Relaxed structures: Cmc21 HfGeTe4(010) on Pm-3m SrTiO3(110)

1 cell of HfGeTe4(010) on 2 of SrTiO3(110), with [100] along [001]; the film is strained by +0.0% and −2.0% in the plane and +1.1% along its normal. The learned potential PET-MAD placed the film on the substrate, for up to three pairs of terminations. DFT then relaxed up to 6 Å on each side of the interface, with the rest of the substrate held and the rest of the film rigid, and the same atoms of each slab alone.

The interface (6 Ge, 6 Hf, 42 O, 14 Sr, 24 Te and 14 Ti atoms), relaxed in r2SCAN+rVV10:
106
Lattice="3.902 0 0 0 11.0365 0 0 0 57.6" pbc="T T F"
O 1.954 4.438 6.709
O 1.954 9.956 6.709
O 0.002 2.602 7.615
O 0.002 8.12 7.615
Ti 1.952 3.034 7.738
Ti 1.952 8.552 7.738
Sr 0.001 0.075 7.791
Sr 0.001 5.593 7.791
O 1.952 1.203 9.028
O 1.952 6.721 9.028
O 1.95 3.964 9.288
O 1.95 9.482 9.288
Ti 1.953 0.065 10.515
O 0 5.502 10.523
Ti 1.953 5.583 10.515
O 0 11.02 10.523
Sr 0.001 2.793 10.561
Sr 0.001 8.312 10.561
O 1.951 1.38 11.908
O 1.951 4.139 11.908
O 1.951 6.898 11.908
O 1.951 9.657 11.908
Sr 0 0 13.288
O 0 2.759 13.288
Ti 1.951 2.759 13.288
Sr 0 5.518 13.288
O 0 8.277 13.288
Ti 1.951 8.277 13.288
O 1.951 1.38 14.667
O 1.951 4.139 14.667
O 1.951 6.898 14.667
O 1.951 9.657 14.667
O 0 0 16.047
Ti 1.951 0 16.047
Sr 0 2.759 16.047
O 0 5.518 16.047
Ti 1.951 5.518 16.047
Sr 0 8.277 16.047
O 1.951 1.38 17.426
O 1.951 4.139 17.426
O 1.951 6.898 17.426
O 1.951 9.657 17.426
Sr 0 0 18.806
O 0 2.759 18.806
Ti 1.951 2.759 18.806
Sr 0 5.518 18.806
O 0 8.277 18.806
Ti 1.951 8.277 18.806
O 1.952 4.164 20.121
O 1.951 9.682 20.109
O 1.951 1.412 20.25
O 1.951 6.922 20.26
Sr 3.901 2.752 21.517
Sr 3.901 8.278 21.501
Ti 1.948 0.033 21.577
O 0.001 5.467 21.578
Ti 1.947 5.537 21.587
O 0.001 10.998 21.554
O 1.951 9.427 22.725
O 1.951 3.879 22.75
O 1.951 1.104 23.114
O 1.951 6.627 23.124
Ti 1.951 8.44 24.239
Ti 1.951 2.932 24.296
O 3.901 8.137 24.26
Sr 3.901 11.015 24.336
O 0 2.528 24.414
Sr 3.902 5.549 24.384
O 1.951 4.317 25.355
O 1.95 9.81 25.384
Te 1.94 7.543 27.12
Te 1.937 5.158 28.501
Te 3.888 10.303 28.661
Hf 3.889 7.244 29.291
Te 3.889 2.601 30.431
Ge 1.937 10.718 30.448
Ge 3.89 5.186 31.213
Te 1.938 8.144 31.278
Hf 1.937 1.739 32.441
Te 1.939 4.77 32.98
Te 3.884 10.694 33.288
Te 3.891 2.054 34.63
Te 3.887 7.572 35.267
Te 3.888 5.175 36.608
Te 1.935 10.297 36.918
Hf 1.937 7.277 37.451
Te 1.937 2.6 38.613
Ge 3.885 10.694 38.698
Ge 1.938 5.173 39.386
Te 3.888 8.12 39.473
Hf 3.889 1.754 40.633
Te 3.89 4.77 41.166
Te 1.933 10.694 41.474
Te 1.94 2.054 42.816
Te 1.936 7.572 43.453
Te 1.937 5.175 44.794
Te 3.886 10.297 45.104
Hf 3.888 7.277 45.637
Te 3.893 2.614 46.771
Ge 1.935 10.708 46.87
Ge 3.882 5.194 47.562
Te 1.935 8.139 47.654
Hf 1.94 1.739 48.786
Te 1.932 4.79 49.342
Te 3.89 10.702 49.681
Te 3.895 2.109 50.935

The strained slab of Cmc21 HfGeTe4(010) alone (6 Ge, 6 Hf and 24 Te atoms), relaxed in r2SCAN+rVV10:
36
Lattice="3.902 0 0 0 11.0365 0 0 0 38.4" pbc="T T F"
Te 1.938 7.632 7.288
Te 1.937 5.2 8.542
Te 3.887 10.293 8.874
Hf 3.888 7.26 9.442
Te 3.887 2.6 10.585
Ge 1.936 10.703 10.654
Ge 3.889 5.181 11.362
Te 1.937 8.127 11.458
Hf 1.936 1.743 12.602
Te 1.938 4.773 13.135
Te 3.883 10.698 13.443
Te 3.889 2.057 14.785
Te 3.885 7.575 15.422
Te 3.887 5.178 16.763
Te 1.934 10.3 17.073
Hf 1.935 7.28 17.606
Te 1.936 2.603 18.768
Ge 3.884 10.697 18.853
Ge 1.937 5.177 19.541
Te 3.887 8.123 19.628
Hf 3.888 1.757 20.788
Te 3.889 4.773 21.321
Te 1.932 10.698 21.629
Te 1.938 2.057 22.971
Te 1.934 7.575 23.608
Te 1.936 5.178 24.949
Te 3.885 10.3 25.259
Hf 3.886 7.28 25.792
Te 3.891 2.617 26.926
Ge 1.933 10.711 27.025
Ge 3.881 5.197 27.717
Te 1.934 8.143 27.809
Hf 1.939 1.742 28.942
Te 1.931 4.793 29.497
Te 3.888 10.706 29.836
Te 3.894 2.112 31.09
